Relaxed structures from a DFT study of HNMe2 adsorbed on bare α-Al2O3(0001)

They can include metastable forms and reference structures, such as a clean host or a free molecule. Learned potentials proposed many of the starting structures, and made any amorphous part.

A slab (Al56C2H7NO84), relaxed in r2SCAN+rVV10 with the first 35 atoms held:
150
Lattice="12.5758 0 0 -6.2879 10.891 0 0 0 28" pbc="T T F"
Al 0.001 0 5
Al 8.085 1.556 5
Al 3.594 3.112 5
Al -0.897 4.668 5
Al 7.187 6.224 5
Al 2.696 7.78 5
Al -1.796 9.335 5
O 11.002 0.59 5.137
O 1.299 1.069 5.137
O 3.871 1.453 5.137
O 6.511 2.146 5.137
O 9.383 2.625 5.137
O -0.621 3.009 5.137
O 2.019 3.702 5.137
O 4.892 4.181 5.137
O 7.464 4.565 5.137
O -2.472 5.258 5.137
O 0.401 5.737 5.137
O 2.972 6.121 5.137
O 5.612 6.814 5.137
O -4.091 7.293 5.137
O -1.519 7.677 5.137
O 1.121 8.369 5.137
O 3.994 8.848 5.137
O 6.565 9.233 5.137
O -3.37 9.925 5.137
O -0.498 10.404 5.137
O 2.074 10.789 5.137
Al 5.391 1.038 6.002
Al 0.899 2.594 6.002
Al 8.984 4.149 6.002
Al 4.492 5.705 6.002
Al 0.001 7.261 6.002
Al -4.49 8.817 6.002
Al 3.594 10.373 6.002
Al 2.695 0.521 6.284
Al 10.782 2.075 6.284
Al 6.288 3.631 6.284
Al 1.796 5.185 6.284
Al -2.694 6.742 6.284
Al 5.391 8.299 6.284
Al 0.899 9.854 6.283
O 4.277 0.061 7.283
O 6.792 0.561 7.283
O 9.592 0.934 7.283
O -0.217 1.618 7.278
O 2.302 2.115 7.278
O 5.102 2.491 7.282
O 7.868 3.173 7.284
O 10.379 3.675 7.277
O 0.612 4.048 7.278
O 3.384 4.734 7.277
O 5.896 5.229 7.283
O 8.694 5.602 7.282
O -1.114 6.284 7.283
O 1.404 6.785 7.283
O 4.205 7.159 7.284
O 6.971 7.84 7.283
O -3.087 8.339 7.284
O -0.287 8.713 7.284
O 2.48 9.397 7.284
O 4.997 9.896 7.283
O -4.777 10.263 7.277
Al 0.007 0.003 8.175
Al 8.085 1.557 8.18
Al 3.588 3.115 8.174
Al -0.897 4.661 8.175
Al 7.188 6.224 8.179
Al 2.696 7.78 8.18
Al -1.796 9.335 8.18
Al 5.387 1.04 8.578
Al 0.899 2.593 8.609
Al 8.985 4.149 8.577
Al 4.492 5.705 8.578
Al 0.001 7.257 8.578
Al -4.491 8.818 8.579
Al 3.597 10.375 8.578
O 8.379 0.104 9.484
O 11.171 0.475 9.479
O 1.114 0.956 9.455
O 3.886 1.659 9.479
O 6.679 2.029 9.483
O 9.198 2.538 9.487
O -0.626 3.227 9.454
O 2.21 3.598 9.454
O 4.71 4.096 9.486
O 7.48 4.77 9.484
O -2.307 5.142 9.486
O 0.216 5.648 9.48
O 2.989 6.325 9.488
O 5.782 6.698 9.484
O 8.3 7.202 9.482
O -1.503 7.881 9.484
O 1.29 8.251 9.484
O 3.808 8.76 9.482
O 6.583 9.434 9.485
O -3.202 9.809 9.487
O -0.684 10.316 9.483
Al 2.679 0.538 10.481
Al 10.805 2.079 10.479
Al 6.282 3.63 10.48
Al 1.789 5.162 10.48
Al -2.69 6.738 10.48
Al 5.393 8.306 10.479
Al 0.899 9.854 10.479
Al 0.009 0.024 10.757
Al 8.091 1.557 10.763
Al 3.57 3.107 10.755
Al -0.88 4.649 10.757
Al 7.188 6.225 10.762
Al 2.694 7.773 10.763
Al -1.801 9.341 10.762
O 6.967 0.448 11.622
O 9.612 1.145 11.63
O -0.381 1.545 11.6
O 2.448 2.01 11.6
O 5.1 2.7 11.625
O 7.68 3.078 11.624
O -2.013 3.558 11.634
O 0.631 4.224 11.602
O 3.191 4.632 11.634
O 6.071 5.114 11.624
O 8.707 5.812 11.624
O -1.294 6.178 11.625
O 1.576 6.662 11.63
O 4.217 7.369 11.624
O 6.785 7.748 11.624
O -2.913 8.225 11.624
O -0.278 8.922 11.621
O 2.294 9.301 11.622
O 5.178 9.792 11.622
O -4.77 10.484 11.64
O -2.203 10.863 11.627
Al 5.389 1.04 11.707
Al 8.983 4.15 11.689
Al 4.493 5.706 11.691
Al -0.001 7.259 11.703
Al -4.491 8.82 11.707
Al 3.596 10.372 11.707
Al 0.9 2.591 12.067
N 0.893 2.601 14.029
H -1.196 2.368 14.113
H 2.936 3.076 14.177
H -0.624 4.034 14.188
H 1.844 4.462 14.152
H 1.065 1.641 14.319
C -0.434 3.02 14.537
C 1.985 3.456 14.547
H -0.458 2.992 15.628
H 1.979 3.475 15.639

A slab (Al56C2H7NO84), relaxed in r2SCAN+rVV10 with the first 35 atoms held:
150
Lattice="12.5758 0 0 -6.2879 10.891 0 0 0 28" pbc="T T F"
Al 0.001 0 5
Al 8.085 1.556 5
Al 3.594 3.112 5
Al -0.897 4.668 5
Al 7.187 6.224 5
Al 2.696 7.78 5
Al -1.796 9.335 5
O 11.002 0.59 5.137
O 1.299 1.069 5.137
O 3.871 1.453 5.137
O 6.511 2.146 5.137
O 9.383 2.625 5.137
O -0.621 3.009 5.137
O 2.019 3.702 5.137
O 4.892 4.181 5.137
O 7.464 4.565 5.137
O -2.472 5.258 5.137
O 0.401 5.737 5.137
O 2.972 6.121 5.137
O 5.612 6.814 5.137
O -4.091 7.293 5.137
O -1.519 7.677 5.137
O 1.121 8.369 5.137
O 3.994 8.848 5.137
O 6.565 9.233 5.137
O -3.37 9.925 5.137
O -0.498 10.404 5.137
O 2.074 10.789 5.137
Al 5.391 1.038 6.002
Al 0.899 2.594 6.002
Al 8.984 4.149 6.002
Al 4.492 5.705 6.002
Al 0.001 7.261 6.002
Al -4.49 8.817 6.002
Al 3.594 10.373 6.002
Al 2.695 0.521 6.284
Al 10.782 2.075 6.284
Al 6.288 3.631 6.284
Al 1.797 5.185 6.284
Al -2.694 6.742 6.283
Al 5.391 8.299 6.284
Al 0.899 9.854 6.283
O 4.277 0.061 7.283
O 6.793 0.561 7.284
O 9.592 0.934 7.283
O -0.217 1.617 7.278
O 2.302 2.115 7.278
O 5.102 2.491 7.283
O 7.868 3.173 7.284
O 10.379 3.675 7.276
O 0.612 4.048 7.278
O 3.384 4.734 7.277
O 5.896 5.229 7.283
O 8.694 5.603 7.283
O -1.114 6.285 7.282
O 1.404 6.786 7.283
O 4.205 7.159 7.285
O 6.972 7.84 7.283
O -3.087 8.339 7.284
O -0.287 8.713 7.284
O 2.48 9.397 7.284
O 4.997 9.895 7.282
O -4.777 10.262 7.277
Al 0.007 0.003 8.174
Al 8.085 1.557 8.18
Al 3.588 3.116 8.176
Al -0.898 4.661 8.173
Al 7.187 6.224 8.179
Al 2.696 7.779 8.18
Al -1.796 9.336 8.18
Al 5.387 1.04 8.579
Al 0.899 2.593 8.609
Al 8.984 4.149 8.578
Al 4.492 5.705 8.578
Al 0 7.257 8.577
Al -4.49 8.818 8.579
Al 3.597 10.374 8.577
O -0.629 3.227 9.45
O 8.38 0.103 9.485
O 11.171 0.473 9.478
O 1.115 0.955 9.452
O 3.886 1.659 9.48
O 6.681 2.03 9.483
O 9.2 2.538 9.488
O 2.211 3.598 9.453
O 4.709 4.097 9.487
O 7.479 4.771 9.483
O -2.308 5.141 9.487
O 0.215 5.649 9.478
O 2.989 6.324 9.488
O 5.783 6.698 9.483
O 8.3 7.203 9.483
O -1.502 7.881 9.484
O 1.29 8.251 9.485
O 3.808 8.761 9.484
O 6.583 9.434 9.486
O -3.202 9.809 9.488
O -0.684 10.316 9.483
Al 2.679 0.539 10.481
Al 10.806 2.08 10.477
Al 6.283 3.63 10.48
Al 1.789 5.162 10.477
Al -2.69 6.737 10.481
Al 5.394 8.304 10.481
Al 0.899 9.854 10.479
Al 0.01 0.024 10.754
Al 8.092 1.558 10.763
Al 3.569 3.107 10.759
Al -0.881 4.649 10.754
Al 7.188 6.224 10.762
Al 2.694 7.772 10.764
Al -1.801 9.341 10.762
O 6.968 0.449 11.622
O 9.614 1.146 11.629
O -0.377 1.548 11.588
O 2.446 2.01 11.603
O 5.102 2.7 11.623
O 7.683 3.08 11.624
O -2.008 3.558 11.642
O 0.632 4.221 11.588
O 3.188 4.63 11.642
O 6.07 5.114 11.625
O 8.707 5.811 11.625
O -1.293 6.178 11.624
O 1.576 6.661 11.63
O 4.217 7.367 11.625
O 6.786 7.747 11.625
O -2.913 8.224 11.625
O -0.278 8.922 11.621
O 2.295 9.301 11.622
O 5.179 9.793 11.624
O -4.771 10.484 11.64
O -2.203 10.864 11.627
Al 5.39 1.04 11.709
Al 8.987 4.149 11.699
Al 4.492 5.703 11.698
Al -0.001 7.259 11.698
Al -4.49 8.82 11.703
Al 3.596 10.373 11.698
Al 0.897 2.594 12.069
N 0.9 2.598 14.044
H 1.585 4.588 14.14
H 0.01 0.698 14.224
H -1.116 2.054 14.237
H 1.81 2.219 14.298
H -0.16 4.391 14.283
C -0.148 1.709 14.597
C 0.801 3.975 14.582
H -0.125 1.721 15.69
H 0.881 3.969 15.672
